Relaxed structures from a DFT study of interstitial H in amorphous InGaZnO4

They can include metastable forms and reference structures, such as a clean host or a free molecule. Learned potentials proposed many of the starting structures, and made any amorphous part.

A periodic cell (Ga24HIn24O96Zn24, charge +1), relaxed in r2SCAN:
169
Lattice="12.855 0 0 0 12.855 0 0 0 12.855" pbc="T T T"
O 6.509 10.074 0.028
O 5.378 7.524 0.204
In 2.866 8.057 0.319
O 0.86 7.74 0.416
O 11.257 8.658 0.37
O 8.244 7.461 0.475
O 3.015 10.092 0.527
Zn 4.77 10.817 0.929
O 0.179 11.022 1.027
In 7.933 11.523 0.969
Ga 5.861 0.736 1.151
Zn 8.001 3.357 1.238
O 1.014 4.282 1.168
Zn 11.194 10.47 1.154
In 5.049 5.719 1.311
Ga 6.646 8.51 1.298
Zn 2.616 2.775 1.448
Zn 0.674 0.437 1.525
Ga 10.289 0.996 1.517
In 11.675 4.157 1.53
O 11.161 6.085 1.526
O 4.321 1.634 1.822
O 9.912 2.843 1.791
Zn 12.343 7.536 1.755
O 6.599 4.52 1.932
Zn 9.39 6.685 1.896
O 3.245 6.851 1.961
O 6.096 11.99 2.068
O 6.962 1.898 2.186
Ga 2.136 5.363 2.246
O 7.908 9.721 2.18
O 2.198 12.197 2.219
O 3.66 4.278 2.268
O 11.807 0.499 2.392
O 5.248 9.416 2.37
O 9.054 12.767 2.389
O 6.22 7.009 2.783
In 1.239 10.464 2.797
O 1.573 1.869 2.882
O 10.586 10.477 3.045
In 5.405 3.096 3.052
O 8.869 5.249 3.248
O 0.314 8.502 3.231
Zn 4.47 7.923 3.321
In 3.242 0.639 3.404
O 9.956 7.808 3.463
Ga 9.126 9.422 3.498
Zn 7.921 0.903 3.638
O 11.842 3.787 3.62
Ga 7.087 5.615 3.7
O 1.268 5.989 3.735
O 2.728 9.349 3.737
In 6.204 10.742 3.752
Zn 10.025 2.95 3.931
Zn 10.976 12.279 3.903
Zn 11.763 9.323 4.234
Ga 1.849 7.758 4.34
In 0.125 1.867 4.409
O 12.782 11.145 4.415
O 4.395 12.024 4.427
O 4.382 2.009 4.613
O 6.058 4.391 4.636
O 8.363 2.461 4.716
Ga 0.085 4.905 4.671
O 10.991 1.33 4.761
In 9.85 6.214 4.851
O 7.983 9.84 4.895
O 7.028 12.494 4.904
O 3.663 7.295 4.979
Zn 3.477 10.512 5.07
O 1.017 3.528 5.412
O 7.791 6.66 5.381
H 4.732 8.676 5.351
O 5.348 9.456 5.402
O 11.802 6.005 5.566
In 5.338 0.511 5.808
Zn 4.747 3.64 5.847
O 0.946 0.604 5.899
O 10.941 8.897 5.899
O 10.039 11.866 5.908
O 1.202 8.073 6.049
Ga 0.6 11.693 6.04
Zn 8.161 11.501 6.106
In 7.142 8.496 6.339
O 2.21 10.9 6.432
O 9.483 4.861 6.546
Zn 10.508 0.9 6.591
In 7.862 2.905 6.645
Zn 12.296 7.668 6.633
O 3.477 4.693 6.707
Ga 10.75 10.451 6.847
O 5.778 2.3 6.932
Ga 1.887 3.814 7.043
In 3.976 6.71 6.985
Ga 7.905 5.803 7.158
Ga 2.03 9.249 7.194
O 8.72 1.151 7.449
O 6.044 6.905 7.363
O 12.371 11.064 7.44
Zn 11.318 5.161 7.546
O 7.18 10.359 7.534
O 3.866 8.996 7.588
O 4.711 12.658 7.645
O 11.811 1.794 7.699
O 0.525 4.768 7.809
Zn 0.832 1.132 7.86
O 2.453 2.265 7.882
O 8.438 7.388 8.033
O 7.405 4.307 8.161
In 5.111 10.696 8.236
O 11.669 6.982 8.273
O 9.813 10.027 8.354
In 4.408 1.857 8.544
O 2.772 6.793 8.671
O 1.208 9.151 8.794
In 10.13 8.024 9.149
Ga 11.465 2.664 9.249
Zn 6.849 7.333 9.206
Ga 8.253 10.619 9.226
Ga 8.613 1.078 9.268
O 0.998 12.585 9.286
O 11.142 4.472 9.417
In 1.037 5.98 9.393
In 12.707 10.581 9.572
In 3.109 8.624 9.744
Zn 2.743 12.064 9.686
O 6.96 1.678 9.87
O 4.759 3.476 9.881
O 3.814 10.576 9.898
O 6.5 11.186 9.896
O 9.891 2.101 10.042
O 8.969 12.241 10.01
O 5.404 8.219 10.123
O 0.083 2.183 10.247
In 6.819 3.834 10.184
O 4.089 0.659 10.271
O 8.261 9.107 10.399
O 6.705 5.941 10.637
O 11.317 9.103 10.556
O 1.875 4.533 10.752
O 11.842 12.05 10.924
In 6.091 0.048 10.984
Ga 0.286 0.511 11.048
Ga 11.176 5.487 10.966
O 12.664 6.582 10.971
O 9.757 6.676 11.01
Zn 6.305 9.589 11.1
Ga 3.56 3.984 11.172
O 3.221 7.299 11.324
O 0.97 9.716 11.302
Ga 5.056 6.764 11.356
Ga 10.129 12.307 11.488
Ga 12.627 8.311 11.827
O 1.909 12.456 11.759
Zn 9.795 2.777 11.858
In 0.662 3.351 11.947
Ga 3.317 0.781 11.999
Zn 8.173 5.945 11.987
O 8.175 3.925 12.082
In 9.547 8.755 12.052
O 11.411 4.04 12.199
O 4.618 5.076 12.184
O 2.922 2.549 12.304
O 10.111 0.954 12.549
Ga 1.524 10.845 12.62
O 7.228 0.375 12.689
O 9.662 10.928 12.697
O 4.681 12.667 12.711
O 0.307 1.442 12.758

A periodic cell (Ga24HIn24O96Zn24, charge +1), relaxed in HSE06:
169
Lattice="12.855 0 0 0 12.855 0 0 0 12.855" pbc="T T T"
O 6.511 10.065 0.025
O 5.406 7.503 0.208
In 2.831 8.045 0.298
O 0.844 7.704 0.383
O 11.258 8.665 0.356
O 8.26 7.467 0.464
O 3.026 10.065 0.501
Zn 4.777 10.796 0.915
O 0.195 10.979 1.046
In 7.922 11.51 0.967
Ga 5.861 0.723 1.157
Zn 7.99 3.36 1.238
O 1.012 4.27 1.179
Zn 11.191 10.484 1.157
In 5.048 5.717 1.311
Ga 6.65 8.509 1.292
Zn 0.651 0.438 1.548
Ga 10.249 0.984 1.495
Zn 2.603 2.771 1.467
In 11.671 4.165 1.533
O 11.168 6.084 1.584
Zn 12.348 7.548 1.741
O 4.315 1.623 1.824
O 9.92 2.839 1.788
O 6.577 4.51 1.933
Zn 9.393 6.704 1.904
O 3.241 6.842 1.924
O 6.089 11.979 2.07
O 6.941 1.901 2.187
Ga 2.136 5.364 2.241
O 7.91 9.714 2.171
O 2.186 12.189 2.22
O 11.754 0.422 2.324
O 3.654 4.277 2.272
O 5.26 9.412 2.371
O 9.01 12.774 2.369
O 6.198 6.991 2.787
In 1.229 10.471 2.82
O 1.569 1.842 2.914
In 5.388 3.092 3.042
O 10.569 10.478 3.05
O 8.847 5.271 3.244
O 0.309 8.508 3.235
Zn 4.451 7.921 3.299
In 3.254 0.617 3.383
O 9.937 7.818 3.487
Ga 9.11 9.429 3.502
Zn 7.898 0.901 3.639
O 11.867 3.777 3.611
Ga 7.072 5.608 3.699
O 1.273 5.996 3.726
O 2.714 9.347 3.729
In 6.189 10.741 3.75
Zn 10.07 2.899 3.929
Zn 11.015 12.276 3.897
Zn 11.747 9.329 4.22
Ga 1.833 7.77 4.349
O 12.784 11.159 4.425
O 4.382 12.018 4.43
In 0.183 1.889 4.48
O 4.381 1.992 4.601
O 6.068 4.359 4.627
O 8.411 2.429 4.74
Ga 0.078 4.923 4.652
O 11.065 1.313 4.756
In 9.838 6.206 4.839
O 7.955 9.838 4.889
O 7 12.494 4.911
O 3.647 7.308 4.974
Zn 3.482 10.49 5.074
H 4.727 8.658 5.33
O 1.009 3.57 5.44
O 7.787 6.66 5.391
O 5.34 9.435 5.379
O 11.792 6.014 5.539
In 5.314 0.506 5.805
Zn 4.746 3.632 5.839
O 0.965 0.595 5.936
O 10.952 8.936 5.896
O 10.027 11.878 5.926
O 1.2 8.072 6.064
Zn 8.15 11.49 6.092
Ga 0.599 11.69 6.056
In 7.122 8.493 6.337
O 2.197 10.88 6.415
O 9.496 4.875 6.535
Zn 10.513 0.912 6.587
In 7.84 2.893 6.637
Zn 12.275 7.676 6.623
O 3.484 4.7 6.696
O 5.763 2.286 6.934
Ga 10.752 10.47 6.856
In 3.964 6.714 6.96
Ga 1.893 3.847 7.061
Ga 7.941 5.802 7.147
Ga 2.031 9.248 7.206
O 6.01 6.918 7.332
O 8.734 1.189 7.462
O 7.157 10.354 7.534
O 12.371 11.072 7.461
Zn 11.323 5.19 7.558
O 3.873 9.02 7.583
O 4.7 12.663 7.639
O 11.823 1.805 7.701
O 0.557 4.816 7.843
Zn 0.842 1.135 7.888
O 2.454 2.294 7.894
O 8.394 7.389 8.043
O 7.401 4.309 8.134
O 11.579 7.015 8.238
In 5.117 10.716 8.239
O 9.784 10.031 8.333
In 4.392 1.854 8.546
O 2.803 6.806 8.665
O 1.248 9.182 8.821
In 10.087 8.048 9.148
Zn 6.776 7.272 9.163
Ga 8.253 10.635 9.224
Ga 8.628 1.091 9.273
Ga 11.475 2.665 9.251
O 1.01 12.583 9.309
O 11.15 4.467 9.41
In 1.126 5.957 9.442
In 12.717 10.582 9.587
In 3.156 8.627 9.727
Zn 2.753 12.054 9.719
O 6.983 1.685 9.891
O 4.768 3.452 9.897
O 3.839 10.572 9.895
O 6.51 11.208 9.896
O 9.903 2.115 10.038
O 8.982 12.252 9.999
O 5.415 8.21 10.141
In 6.823 3.828 10.164
O 4.101 0.662 10.277
O 0.08 2.181 10.264
O 8.288 9.142 10.414
O 11.313 9.108 10.538
O 6.692 5.914 10.626
O 1.898 4.51 10.79
Ga 11.196 5.502 10.934
O 12.678 6.597 10.922
O 11.843 12.057 10.924
In 6.099 0.06 10.988
O 9.774 6.682 11.005
Ga 0.293 0.506 11.056
Zn 6.34 9.591 11.086
Ga 3.583 3.955 11.201
O 3.231 7.312 11.313
O 0.946 9.732 11.319
Ga 5.06 6.763 11.37
Ga 10.129 12.31 11.485
Zn 9.806 2.796 11.848
Ga 12.618 8.318 11.807
O 1.92 12.448 11.771
Ga 3.324 0.773 12.006
In 0.659 3.342 11.958
Zn 8.181 5.951 11.96
O 8.177 3.93 12.078
In 9.556 8.762 12.053
O 11.432 4.069 12.199
O 4.611 5.082 12.193
O 2.94 2.534 12.322
O 10.096 0.964 12.531
Ga 1.53 10.842 12.637
O 7.218 0.357 12.695
O 9.66 10.939 12.699
O 4.69 12.668 12.708
O 0.339 1.439 12.759

A periodic cell (Ga24HIn24O96Zn24, charge +1), relaxed in r2SCAN:
169
Lattice="12.855 0 0 0 12.855 0 0 0 12.855" pbc="T T T"
O 6.498 10.095 0.025
O 5.377 7.529 0.232
In 2.992 8.13 0.317
O 11.319 8.691 0.384
O 8.234 7.466 0.462
O 0.889 7.469 0.578
O 2.978 10.125 0.618
Zn 4.767 10.848 0.973
In 7.914 11.524 0.957
O 0.944 4.279 1.051
O 0.206 11.016 1.074
Ga 5.847 0.765 1.161
Zn 7.962 3.374 1.204
Zn 11.212 10.555 1.165
Ga 6.635 8.545 1.304
In 5.012 5.769 1.448
O 11.141 6.082 1.424
Zn 0.676 0.473 1.529
Ga 10.256 0.981 1.477
In 11.584 4.123 1.479
Zn 2.57 2.987 1.601
Ga 1.446 5.987 1.588
O 4.354 1.733 1.849
O 9.869 2.825 1.762
O 3.15 6.701 1.78
Zn 9.331 6.611 1.866
Zn 12.046 7.684 1.943
O 6.592 4.534 1.999
O 6.095 12.02 2.092
O 7.017 1.883 2.177
O 7.93 9.725 2.185
O 2.237 12.263 2.162
O 11.779 0.481 2.324
O 5.247 9.409 2.339
O 9.047 12.742 2.364
O 3.766 4.271 2.628
In 1.366 10.509 2.82
O 1.566 1.891 2.9
O 6.213 7.003 2.887
O 10.625 10.503 3.058
In 5.548 3.043 3.163
O 0.315 8.598 3.211
H 3.349 4.793 3.334
O 8.902 5.248 3.276
O 10.029 7.803 3.345
In 3.276 0.665 3.391
O 1.109 6.06 3.444
Ga 9.181 9.422 3.487
Zn 7.944 0.854 3.644
O 11.837 3.78 3.561
Zn 4.677 8.096 3.712
Ga 7.122 5.611 3.772
O 2.762 9.313 3.783
In 6.228 10.763 3.762
Zn 10.035 2.954 3.921
Zn 11.025 12.315 3.892
Ga 1.849 7.709 4.26
Zn 11.865 9.48 4.297
O 0.001 11.246 4.403
In 0.158 1.909 4.462
Ga 0.109 4.946 4.521
O 4.332 12.018 4.462
O 11.027 1.337 4.745
O 4.409 2.005 4.655
O 8.394 2.418 4.705
O 6.217 4.32 4.786
In 9.912 6.281 4.838
O 3.533 6.968 4.811
O 8.091 9.825 4.914
O 7.02 12.505 4.936
O 5.399 9.416 5.182
Zn 3.638 10.357 5.198
O 1.054 3.621 5.356
O 7.846 6.684 5.389
O 11.873 6.031 5.5
In 5.287 0.462 5.851
Zn 4.758 3.633 5.902
O 10.974 8.897 5.868
O 10.064 11.872 5.925
O 0.955 0.649 5.955
O 1.245 8.061 6.018
Zn 8.18 11.478 6.098
Ga 0.651 11.728 6.064
In 7.007 8.51 6.242
O 2.24 10.899 6.418
O 9.58 4.923 6.527
Zn 10.483 0.912 6.572
In 7.779 2.887 6.594
Zn 12.335 7.663 6.613
O 3.492 4.691 6.739
Ga 10.764 10.439 6.849
In 3.925 6.756 6.865
O 5.741 2.263 6.983
Ga 1.886 3.84 7.025
Ga 8.006 5.804 7.145
Ga 2.008 9.266 7.189
O 5.989 6.925 7.296
O 8.688 1.157 7.421
O 12.412 11.007 7.429
Zn 11.371 5.177 7.523
O 3.874 9.017 7.527
O 7.17 10.349 7.531
O 11.786 1.813 7.678
O 4.661 12.657 7.711
O 0.531 4.769 7.827
Zn 0.808 1.159 7.914
O 2.426 2.293 7.895
O 7.426 4.308 8.117
O 8.403 7.346 8.106
O 11.684 7.008 8.259
In 5.122 10.698 8.257
O 9.835 10.008 8.358
In 4.361 1.866 8.589
O 2.788 6.797 8.631
O 1.251 9.156 8.828
Zn 6.733 7.255 9.128
Ga 8.584 1.065 9.236
Ga 11.424 2.676 9.226
In 10.111 7.999 9.152
Ga 8.259 10.607 9.209
O 0.991 12.551 9.292
O 11.148 4.486 9.404
In 1.087 5.96 9.412
In 12.702 10.512 9.589
In 3.169 8.585 9.719
Zn 2.752 12.056 9.708
O 6.938 1.656 9.866
O 4.753 3.466 9.945
O 3.818 10.554 9.912
O 6.507 11.188 9.909
O 9.839 2.129 9.999
O 8.991 12.235 9.971
In 6.824 3.808 10.149
O 0.049 2.143 10.205
O 5.406 8.19 10.159
O 4.04 0.683 10.334
O 8.295 9.14 10.43
O 6.668 5.902 10.628
O 11.339 9.041 10.576
O 1.9 4.502 10.762
O 11.851 11.977 10.943
In 6.042 0.042 10.996
Ga 0.273 0.469 11.021
Ga 11.17 5.465 10.966
O 12.692 6.527 11.012
O 9.769 6.671 11.034
Zn 6.357 9.563 11.096
Ga 3.575 3.968 11.263
O 3.216 7.278 11.336
Ga 5.056 6.716 11.406
O 0.999 9.568 11.426
Ga 10.123 12.277 11.463
Zn 9.751 2.755 11.828
O 1.907 12.419 11.751
In 0.645 3.3 11.903
Ga 12.63 8.212 11.886
Zn 8.155 5.952 11.955
Ga 3.267 0.797 12.081
O 8.155 3.925 12.076
In 9.576 8.755 12.067
O 11.377 3.994 12.164
O 4.61 5.059 12.302
O 2.892 2.571 12.419
O 10.087 0.935 12.506
Ga 1.499 10.843 12.639
O 7.196 0.38 12.684
O 0.292 1.399 12.716
O 9.673 10.921 12.708
O 4.645 12.677 12.76

A periodic cell (Ga24HIn24O96Zn24, charge +1), relaxed in HSE06:
169
Lattice="12.855 0 0 0 12.855 0 0 0 12.855" pbc="T T T"
O 6.5 10.098 0.005
O 5.41 7.508 0.236
In 2.957 8.113 0.299
O 8.247 7.468 0.446
O 11.319 8.693 0.366
O 0.883 7.443 0.574
O 3.007 10.098 0.578
Zn 4.779 10.826 0.955
In 7.911 11.518 0.953
O 0.936 4.27 1.055
O 0.222 10.959 1.084
Ga 5.846 0.746 1.169
Zn 7.947 3.369 1.203
Zn 11.21 10.571 1.168
Ga 6.648 8.566 1.263
In 5.029 5.77 1.45
Zn 0.653 0.474 1.546
Ga 10.218 0.973 1.459
In 11.575 4.133 1.484
O 11.137 6.081 1.471
Zn 2.551 2.976 1.615
Ga 1.458 5.971 1.587
O 3.16 6.679 1.734
O 9.878 2.821 1.762
O 4.344 1.708 1.855
Zn 9.327 6.634 1.882
Zn 12.071 7.688 1.913
O 6.573 4.512 2.004
O 7.951 9.714 2.141
O 6.09 12.001 2.09
O 11.73 0.39 2.249
O 6.993 1.879 2.184
O 2.21 12.249 2.17
O 5.279 9.393 2.336
O 9.007 12.751 2.351
O 3.755 4.263 2.62
In 1.337 10.512 2.843
O 1.556 1.87 2.927
O 6.182 6.951 2.934
O 10.605 10.503 3.058
In 5.521 3.034 3.15
O 0.3 8.596 3.223
H 3.339 4.792 3.316
O 8.884 5.264 3.287
In 3.273 0.646 3.372
O 1.13 6.063 3.434
O 9.998 7.814 3.372
Ga 9.157 9.43 3.479
O 11.855 3.78 3.554
Zn 7.92 0.852 3.651
Zn 4.679 8.083 3.708
Ga 7.113 5.585 3.802
O 2.745 9.314 3.757
In 6.199 10.763 3.764
Zn 10.07 2.92 3.925
Zn 11.05 12.312 3.881
Ga 1.83 7.726 4.27
Zn 11.835 9.477 4.283
O 12.843 11.249 4.414
In 0.203 1.932 4.524
Ga 0.108 4.966 4.501
O 4.312 12.016 4.454
O 4.394 1.989 4.644
O 11.088 1.324 4.732
O 8.442 2.382 4.739
O 6.229 4.261 4.785
In 9.917 6.279 4.826
O 3.505 6.99 4.819
O 8.044 9.82 4.888
O 6.983 12.505 4.946
O 5.382 9.417 5.168
Zn 3.618 10.346 5.18
O 1.041 3.658 5.381
O 11.888 6.078 5.448
O 7.855 6.653 5.438
In 5.247 0.453 5.846
Zn 4.743 3.627 5.893
O 10.973 8.938 5.874
O 10.038 11.882 5.94
O 0.966 0.643 5.981
O 1.241 8.084 6.032
Zn 8.158 11.46 6.083
Ga 0.638 11.728 6.074
In 6.975 8.495 6.224
O 2.221 10.894 6.394
O 9.671 4.945 6.525
Zn 10.476 0.929 6.561
In 7.725 2.845 6.583
Zn 12.318 7.684 6.602
O 3.495 4.706 6.734
In 3.898 6.774 6.853
Ga 10.76 10.464 6.86
O 5.706 2.248 6.988
Ga 1.892 3.87 7.039
Ga 8.127 5.776 7.166
Ga 2.006 9.283 7.203
O 5.925 6.99 7.279
O 8.69 1.18 7.434
Zn 11.415 5.208 7.546
O 3.867 9.056 7.533
O 7.153 10.333 7.529
O 12.401 11.033 7.451
O 11.791 1.821 7.679
O 4.647 12.655 7.702
Zn 0.811 1.159 7.934
O 2.421 2.317 7.902
O 0.567 4.815 7.861
O 7.45 4.294 8.084
O 11.633 7.047 8.239
O 8.387 7.309 8.151
O 9.81 10.008 8.344
In 5.13 10.712 8.253
In 4.335 1.859 8.593
O 2.792 6.829 8.625
O 1.284 9.21 8.852
Zn 6.673 7.2 9.088
Ga 8.599 1.076 9.243
Ga 11.433 2.678 9.227
In 10.09 8.02 9.153
Ga 8.26 10.619 9.206
O 1.009 12.555 9.315
O 11.17 4.486 9.41
In 1.162 5.945 9.463
In 12.708 10.523 9.602
In 3.203 8.599 9.71
Zn 2.766 12.041 9.737
O 6.961 1.665 9.888
O 3.854 10.552 9.916
O 6.519 11.214 9.899
O 9.85 2.145 9.995
O 4.758 3.444 9.952
O 9.005 12.245 9.963
In 6.823 3.801 10.13
O 0.045 2.143 10.221
O 5.418 8.175 10.174
O 4.054 0.682 10.338
O 8.317 9.171 10.442
O 6.659 5.872 10.613
O 11.34 9.055 10.561
O 1.919 4.484 10.797
O 11.855 11.988 10.94
In 6.053 0.052 10.999
Ga 0.285 0.467 11.028
Ga 11.193 5.48 10.951
O 12.71 6.546 10.988
O 9.792 6.679 11.034
Zn 6.374 9.571 11.068
Ga 3.598 3.947 11.287
O 3.228 7.291 11.323
Ga 5.065 6.716 11.416
O 0.991 9.577 11.439
Ga 10.127 12.281 11.459
Zn 9.761 2.773 11.818
O 1.919 12.413 11.765
In 0.642 3.294 11.912
Zn 8.165 5.954 11.922
Ga 12.619 8.229 11.863
Ga 3.275 0.791 12.084
O 8.158 3.927 12.075
In 9.581 8.763 12.068
O 11.396 4.018 12.17
O 4.614 5.065 12.303
O 2.911 2.559 12.429
O 10.072 0.944 12.49
O 7.188 0.363 12.692
O 0.325 1.399 12.715
Ga 1.516 10.837 12.656
O 9.675 10.932 12.705
O 4.656 12.682 12.755

A periodic cell (Ga24HIn24O96Zn24, charge +1), relaxed in r2SCAN:
169
Lattice="12.855 0 0 0 12.855 0 0 0 12.855" pbc="T T T"
O 5.462 7.515 0.153
O 11.281 8.683 0.305
O 8.266 7.477 0.42
O 0.854 7.76 0.357
In 2.862 7.908 0.436
O 2.918 9.986 0.639
Zn 4.732 10.806 0.891
In 7.938 11.568 0.939
O 0.835 4.011 0.989
O 0.207 11.053 1.009
Ga 5.835 0.752 1.128
Zn 7.977 3.354 1.122
Zn 11.239 10.471 1.131
In 5.171 5.772 1.322
Ga 6.67 8.557 1.265
O 11.128 6.066 1.399
Zn 0.677 0.411 1.49
Ga 10.31 1.078 1.497
In 11.681 4.141 1.463
Zn 2.421 3.077 1.615
Zn 12.323 7.483 1.639
O 9.871 2.897 1.737
O 4.353 1.7 1.815
Zn 9.403 6.689 1.833
O 6.684 4.553 2.045
O 7.001 1.923 2.106
O 3.528 6.912 2.112
O 6.16 12.054 2.08
O 2.311 12.235 2.063
O 7.917 9.782 2.156
O 5.258 9.475 2.273
O 11.825 0.62 2.443
O 9.088 12.839 2.412
O 3.769 4.284 2.549
In 1.462 10.467 2.677
O 6.408 7.1 2.757
O 1.565 1.835 2.919
O 10.568 10.565 3.006
In 5.493 3.068 3.061
O 0.212 8.574 3.081
In 3.265 0.664 3.343
O 9.017 5.201 3.34
O 9.926 7.827 3.355
Ga 3.081 5.691 3.467
Ga 9.141 9.451 3.459
Zn 7.893 0.965 3.632
O 11.801 3.838 3.586
Zn 4.668 8.131 3.554
Ga 7.251 5.702 3.664
In 6.243 10.778 3.715
O 1.335 6.062 3.819
O 2.737 9.181 3.826
Zn 10.691 12.419 3.824
Zn 9.809 3.213 3.879
Zn 11.796 9.544 4.17
In 12.803 1.875 4.293
Ga 1.471 7.896 4.252
O 0.148 11.106 4.28
O 4.319 12.018 4.429
O 4.482 2.015 4.605
Ga 0.08 4.905 4.61
O 10.729 1.497 4.7
O 8.046 2.655 4.651
O 5.88 4.714 4.687
H 5.219 5.471 4.772
O 4.03 6.629 4.769
In 9.952 6.382 4.872
O 8.075 9.849 4.903
O 7.041 12.537 4.909
O 5.387 9.39 5.093
Zn 3.654 10.343 5.176
O 0.985 3.508 5.345
O 7.842 6.68 5.35
O 11.909 6.116 5.483
In 5.301 0.438 5.823
O 11.012 8.896 5.789
O 10.071 11.884 5.831
O 0.722 0.631 5.852
Zn 4.651 3.489 5.933
Ga 0.642 11.691 5.938
O 1.318 8.009 6.068
Zn 8.17 11.49 6.09
In 6.978 8.499 6.197
O 2.261 10.937 6.384
Zn 10.503 0.921 6.541
O 9.598 4.951 6.502
O 3.412 4.671 6.645
In 7.8 2.817 6.676
Zn 12.361 7.713 6.659
Ga 10.753 10.435 6.768
In 3.935 6.718 6.943
O 5.729 2.252 6.98
Ga 1.824 3.769 6.99
Ga 8.014 5.8 7.119
Ga 2.046 9.315 7.172
O 5.996 6.887 7.269
O 12.413 10.982 7.33
O 8.684 1.075 7.416
O 3.881 8.972 7.435
Zn 11.353 5.19 7.528
O 7.136 10.344 7.487
O 11.759 1.8 7.677
O 4.676 12.635 7.676
Zn 0.767 1.104 7.818
O 2.427 2.214 7.802
O 0.534 4.791 7.785
O 8.377 7.375 8.036
O 7.442 4.302 8.105
O 11.587 7.023 8.206
In 5.106 10.662 8.23
O 9.793 10.047 8.268
In 4.347 1.82 8.595
O 2.838 6.766 8.702
O 1.203 9.106 8.739
Zn 6.73 7.274 9.095
In 10.063 8.031 9.117
Ga 8.579 1.041 9.246
Ga 11.424 2.66 9.232
Ga 8.235 10.616 9.174
O 0.982 12.539 9.228
O 11.139 4.469 9.364
In 1.137 5.872 9.433
In 12.683 10.545 9.491
Zn 2.736 12.055 9.703
O 6.922 1.65 9.826
In 3.052 8.592 9.784
O 3.771 10.524 9.831
O 4.738 3.451 9.914
O 6.48 11.167 9.873
O 9.83 2.111 9.996
O 8.945 12.224 9.998
In 6.803 3.808 10.144
O 5.373 8.206 10.095
O 0.053 2.128 10.189
O 4.056 0.645 10.326
O 8.287 9.132 10.367
O 11.318 9.091 10.49
O 6.663 5.915 10.576
O 1.903 4.419 10.735
O 11.8 12.003 10.83
Ga 11.175 5.476 10.918
O 12.678 6.562 10.904
In 6.053 0.019 10.973
Ga 0.273 0.431 10.972
O 9.762 6.68 10.964
Zn 6.337 9.54 11.071
O 0.988 9.69 11.218
Ga 3.571 3.917 11.269
Ga 5.046 6.739 11.344
O 3.22 7.278 11.376
Ga 10.123 12.302 11.467
Ga 12.637 8.293 11.747
O 1.943 12.365 11.691
Zn 9.768 2.783 11.813
In 0.622 3.233 11.924
Zn 8.164 5.977 11.897
O 8.118 3.935 12.032
In 9.561 8.775 12.02
Ga 3.266 0.755 12.09
O 11.329 4.014 12.107
O 4.631 5.054 12.251
O 2.915 2.52 12.395
O 10.084 0.953 12.535
Ga 1.517 10.779 12.576
O 7.193 0.406 12.653
O 0.264 1.267 12.665
O 9.67 10.944 12.698
O 4.65 12.607 12.74
O 6.524 10.111 12.833
